Relaxed point defects in NiMgO2 (P4/mmm)

Each is one defect in a periodic cell, named by the atoms that it adds and removes. Nearby atoms may have rearranged, and its site needn't be the most stable one. Unless it was free, the lattice is the bulk crystal's, which may come from another functional.

One Ni vacancy (Mg24Ni23O48), relaxed in r2SCAN+U:
95
Lattice="0 -5.9245 -8.3645 0 -5.9245 8.3645 -8.892 5.9245 0" pbc="T T T"
Mg -1.467 -4.457 -6.324
Mg -7.425 -1.467 -6.324
O -5.927 -2.967 -6.25
O -2.965 -2.957 -6.25
O 0 -5.924 -6.029
O -1.453 -7.383 -4.18
Ni -2.958 -5.924 -4.185
Ni 0 -5.924 -4.162
O -1.453 -4.466 -4.18
O -4.446 -4.445 -4.182
Ni -5.921 -2.962 -4.182
Ni -2.971 -2.962 -4.182
Ni 0 -2.962 -4.182
O -7.439 -1.459 -4.18
O -4.446 -1.479 -4.182
Ni -5.934 0 -4.185
O -7.439 1.459 -4.18
O 0 -5.924 -2.199
O 0 -8.888 -2.097
Mg -4.454 -7.402 -2.085
Mg -1.492 -7.421 -2.086
O -5.936 -5.924 -2.098
O -2.961 -5.924 -2.098
Mg -4.454 -4.447 -2.085
Mg -1.492 -4.428 -2.086
O -5.927 -2.957 -2.115
O -2.965 -2.967 -2.115
O 0 -2.961 -2.097
Mg -7.4 -1.497 -2.086
Mg -4.438 -1.478 -2.085
O -5.931 0 -2.098
O -2.956 0 -2.098
Mg -7.4 1.497 -2.086
Mg -4.438 1.478 -2.085
Mg -7.425 -4.457 -2.041
Mg -1.467 -1.467 -2.041
O -1.558 -10.288 0
Ni -2.972 -8.877 0
Ni 0 -8.947 0
O -4.44 -7.401 0
O -1.458 -7.378 0
Ni -5.99 -5.924 0
Ni -2.971 -5.924 0
Ni 0 -5.924 0
O -1.458 -4.471 0
O -7.334 -4.364 0
O -4.44 -4.447 0
Ni -5.92 -2.953 0
Ni -2.972 -2.972 0
Ni 0 -2.902 0
O -1.558 -1.561 0
O -7.434 -1.454 0
O -4.452 -1.477 0
Ni -5.921 0 0
Ni -2.902 0 0
O -7.434 1.454 0
O -4.452 1.477 0
Ni -5.92 2.953 0
O -7.334 4.364 0
Mg -7.425 -4.457 2.041
Mg -1.467 -1.467 2.041
O 0 -8.888 2.097
Mg -4.454 -7.402 2.085
Mg -1.492 -7.421 2.086
O -5.936 -5.924 2.098
O -2.961 -5.924 2.098
Mg -4.454 -4.447 2.085
Mg -1.492 -4.428 2.086
O -5.927 -2.957 2.115
O -2.965 -2.967 2.115
O 0 -2.961 2.097
Mg -7.4 -1.497 2.086
Mg -4.438 -1.478 2.085
O -5.931 0 2.098
O -2.956 0 2.098
Mg -7.4 1.497 2.086
Mg -4.438 1.478 2.085
O 0 -5.924 2.199
O -1.453 -7.383 4.18
Ni -2.958 -5.924 4.185
Ni 0 -5.924 4.162
O -1.453 -4.466 4.18
O -4.446 -4.445 4.182
Ni -5.921 -2.962 4.182
Ni -2.971 -2.962 4.182
Ni 0 -2.962 4.182
O -7.439 -1.459 4.18
O -4.446 -1.479 4.182
Ni -5.934 0 4.185
O -7.439 1.459 4.18
O 0 -5.924 6.029
O -5.927 -2.967 6.25
O -2.965 -2.957 6.25
Mg -1.467 -4.457 6.324
Mg -7.425 -1.467 6.324
